Relaxed structures from a DFT study of the aqueous cleavage of the Si-N bond of Si(NHSiH3)2(NH2)-NHSiH3 (a cluster model of silicon nitride) by water (helped by H3PO4); 3 further explicit waters

They can include metastable forms and fragments. Learned potentials proposed many of the starting structures.

The reactants' complex (25 H, 4 N, 8 O, 1 P and 4 Si atoms, singlet), relaxed in B3LYP-D4 in a continuum of water:
42
pbc="F F F"
N -0.115 -1.716 0.084
Si 1.256 -0.788 0.853
N 1.078 0.833 0.405
Si 0.797 2.18 1.459
N 2.707 -1.431 0.246
Si 4.036 -0.529 -0.421
N 1.104 -1.021 2.531
Si 2.39 -1.368 3.647
O -0.256 -1.028 -2.626
O -4.039 2.233 -1.88
P -2.543 1.625 -1.818
O -2.685 0.22 -2.346
O -2.158 1.615 -0.274
O -1.584 2.55 -2.508
O -2.621 -0.682 0.986
O -4.124 -1.629 -1.026
O 0.919 1.502 -2.477
H -0.036 -2.732 0.209
H -1.037 -1.427 0.479
H 1.062 1.06 -0.6
H -0.396 1.986 2.32
H 1.954 2.414 2.362
H 0.603 3.379 0.61
H 2.839 -2.443 0.285
H 3.684 0.119 -1.709
H 5.143 -1.488 -0.649
H 4.487 0.534 0.511
H 0.174 -0.928 2.945
H 3.545 -0.467 3.412
H 1.862 -1.158 5.016
H 2.878 -2.766 3.53
H -0.163 -1.528 -0.953
H 0.312 -0.227 -2.669
H -4.095 3.164 -1.607
H -1.166 -0.646 -2.593
H -2.379 0.78 0.232
H -2.987 -0.688 1.883
H -3.296 -1.107 0.393
H -3.67 -0.941 -1.582
H -5.064 -1.393 -1.045
H 1.533 1.964 -3.066
H 0.049 1.973 -2.551

The products' complex (25 H, 4 N, 8 O, 1 P and 4 Si atoms, singlet), relaxed in B3LYP-D4 in a continuum of water:
42
pbc="F F F"
N -1.256 1.301 -0.056
Si 0.354 0.859 -0.772
N 1.17 -0.002 0.428
Si 2.723 0.296 1.131
N 1.162 2.29 -1.202
Si 1.639 2.823 -2.788
N -0.427 2.768 2.307
Si -0.51 1.674 3.664
O 1.393 -3.485 -0.439
O -2.455 -0.903 1.079
P -1.828 -2.268 1.008
O -0.346 -2.353 1.257
O -2.491 -3.262 2.087
O -2.208 -2.966 -0.375
O -0.052 0.017 -2.105
O 1.397 -2.051 -2.719
O -2.458 -1.296 -2.39
H -1.087 1.932 0.771
H -1.885 1.783 -0.708
H 0.67 -0.824 0.805
H 2.964 -0.759 2.143
H 2.781 1.626 1.794
H 3.811 0.26 0.12
H 1.354 2.954 -0.449
H 2.537 3.988 -2.611
H 2.353 1.741 -3.507
H 0.479 3.233 -3.621
H -1.007 3.607 2.382
H -0.026 2.252 4.948
H -1.93 1.284 3.833
H 0.315 0.487 3.347
H 1.152 -4.416 -0.55
H 0.716 -3.11 0.186
H -1.765 0.458 0.327
H 0.514 3.064 2.036
H -3.462 -3.278 2.063
H 0.52 -0.776 -2.373
H -1.648 -0.737 -2.331
H 0.981 -2.576 -3.419
H 1.382 -2.629 -1.907
H -3.199 -0.685 -2.254
H -2.326 -2.32 -1.141

An intermediate (25 H, 4 N, 8 O, 1 P and 4 Si atoms, singlet), relaxed in B3LYP-D4 in a continuum of water:
42
pbc="F F F"
N 0.422 -2.108 0.024
Si -0.15 -0.376 -0.673
N 0.027 -0.917 -2.317
Si -1.231 -1.122 -3.487
N -1.667 -0.42 0.14
Si -2.607 -1.64 0.938
N -0.575 1.484 -1.338
Si 0.568 2.129 -2.57
O 3.361 -2.05 -0.313
O 2.08 2.342 1.137
P 1.975 0.758 1.301
O 3.367 0.203 1.272
O 1.121 0.421 2.502
O 1.226 0.296 -0.015
O -1.226 1.651 2.958
O -0.41 3.278 0.975
O 0.576 -2.17 2.979
H 0.389 -2.195 1.056
H 1.42 -2.244 -0.215
H 0.809 -1.559 -2.466
H -1.999 -2.385 -3.312
H -0.65 -1.131 -4.852
H -2.184 0.007 -3.353
H -2.181 0.46 0.111
H -2.359 -1.71 2.402
H -2.307 -2.974 0.365
H -4.041 -1.32 0.732
H -0.601 2.129 -0.525
H 0.032 1.787 -3.902
H 1.915 1.575 -2.365
H 0.595 3.601 -2.404
H 3.436 -1.259 0.278
H 3.839 -2.754 0.148
H -0.826 2.814 1.749
H -0.091 -2.902 -0.367
H -0.293 -2.209 3.407
H -1.525 1.512 -1.727
H -0.367 1.162 2.847
H 1.186 2.79 1.088
H -0.633 4.217 1.057
H -1.192 2.028 3.85
H 0.772 -1.202 2.883

An intermediate (25 H, 4 N, 8 O, 1 P and 4 Si atoms, singlet), relaxed in B3LYP-D4 in a continuum of water:
42
pbc="F F F"
N 0.158 1.555 -2.949
Si 0.423 0.166 -1.377
N 0.901 -0.948 -2.62
Si 1.432 -2.575 -2.386
N -1.237 0.44 -0.932
Si -2.435 1.638 -1.235
N 1.588 1.352 -0.699
Si 3.187 0.835 -0.186
O -2.903 -0.896 1.786
O 0.142 2.163 3.808
P -0.177 1.349 2.482
O -1.737 1.282 2.422
O 0.343 2.344 1.406
O 0.471 0.008 2.413
O -1.174 -2.757 0.864
O 0.031 -2.51 3.373
O 0.76 -1.018 -0.154
H 1.031 1.628 -3.48
H -0.07 2.514 -2.669
H 0.838 -0.673 -3.597
H 1.704 -3.12 -3.746
H 0.418 -3.461 -1.757
H 2.687 -2.702 -1.602
H -1.529 -0.202 -0.197
H -3.605 1.355 -0.37
H -2.889 1.644 -2.653
H -1.95 3.018 -0.955
H 1.665 2.228 -1.219
H 3.155 0.272 1.181
H 3.784 -0.167 -1.101
H 4.047 2.045 -0.183
H -0.559 1.268 -3.622
H -2.169 0.391 2.132
H -0.244 1.785 4.618
H -3.601 -0.741 1.131
H 0.836 1.933 0.575
H -0.752 -2.848 1.749
H -2.312 -1.598 1.393
H 0.159 -1.558 3.148
H -0.622 -2.515 4.089
H 0.72 -0.691 0.769
H -0.513 -2.236 0.35

An intermediate (25 H, 4 N, 8 O, 1 P and 4 Si atoms, singlet), relaxed in B3LYP-D4 in a continuum of water:
42
pbc="F F F"
N -2.792 0.821 -0.759
Si -0.961 0.014 -0.919
N -1.431 -0.801 -2.387
Si -1.878 -2.464 -2.544
N -0.234 1.577 -0.97
Si -0.834 3.202 -0.996
N 0.86 -0.84 -1.022
Si 1.573 -0.91 -2.675
O -2.543 0.128 2.734
O 0.577 -1.521 2.113
P 0.92 -0.435 3.109
O 2.167 -0.654 3.919
O 0.974 0.977 2.345
O -0.286 -0.188 4.122
O -1.308 -0.8 0.479
O 4.357 -0.558 2.301
O 2.851 0.744 0.454
H -3.461 0.05 -0.675
H -3.104 1.368 -1.569
H -1.861 -0.194 -3.089
H -1.805 -2.864 -3.971
H -0.932 -3.279 -1.744
H -3.254 -2.762 -2.058
H 0.784 1.578 -0.93
H -1.777 3.415 -2.125
H 0.333 4.102 -1.147
H -1.568 3.559 0.248
H 3.614 -0.606 2.96
H 1.089 -2.123 -3.357
H 3.043 -0.995 -2.5
H 1.229 0.325 -3.402
H -3.256 -0.477 2.987
H -0.554 -1.139 1.055
H 1.527 -0.369 -0.385
H -2.937 1.4 0.075
H 1.638 0.983 1.6
H -2.216 -0.205 1.862
H 0.784 -1.795 -0.653
H 5.044 -0.026 2.729
H -1.172 -0.079 3.662
H 3.274 1.53 0.079
H 3.524 0.313 1.043

An intermediate (25 H, 4 N, 8 O, 1 P and 4 Si atoms, singlet), relaxed in B3LYP-D4 in a continuum of water:
42
pbc="F F F"
N 0.028 1.631 -2.945
Si 0.165 0.36 -1.389
N 0.807 -0.832 -2.465
Si 1.469 -2.398 -2.125
N -1.512 0.56 -1.027
Si -2.879 1.181 -1.88
N 1.284 1.472 -0.579
Si 2.994 1.148 -0.371
O -2.878 -0.325 1.698
O 1.101 1.788 4.057
P 0.202 1.049 2.944
O -1.169 0.791 3.49
O 0.165 2.167 1.819
O 0.955 -0.153 2.404
O -1.443 -2.474 0.823
O 0.138 -2.683 3.086
O 0.386 -0.869 0.007
H 0.958 1.78 -3.353
H -0.315 2.565 -2.695
H 0.829 -0.605 -3.457
H 2.663 -2.357 -1.246
H 1.883 -2.961 -3.437
H 0.49 -3.333 -1.516
H -1.794 0.184 -0.119
H -4.104 0.731 -1.181
H -2.902 0.693 -3.285
H -2.892 2.668 -1.953
H 1.165 2.436 -0.905
H 3.173 -0.175 0.258
H 3.729 1.163 -1.663
H 3.559 2.207 0.5
H -0.56 1.299 -3.718
H -3.758 -0.403 2.094
H 1.067 1.36 4.929
H -2.301 0.083 2.395
H 0.604 1.895 0.948
H -0.936 -2.727 1.631
H -2.074 -1.784 1.15
H 0.909 -3.267 3.027
H 0.488 -1.775 2.913
H 0.667 -0.55 0.933
H -0.362 -1.541 0.204
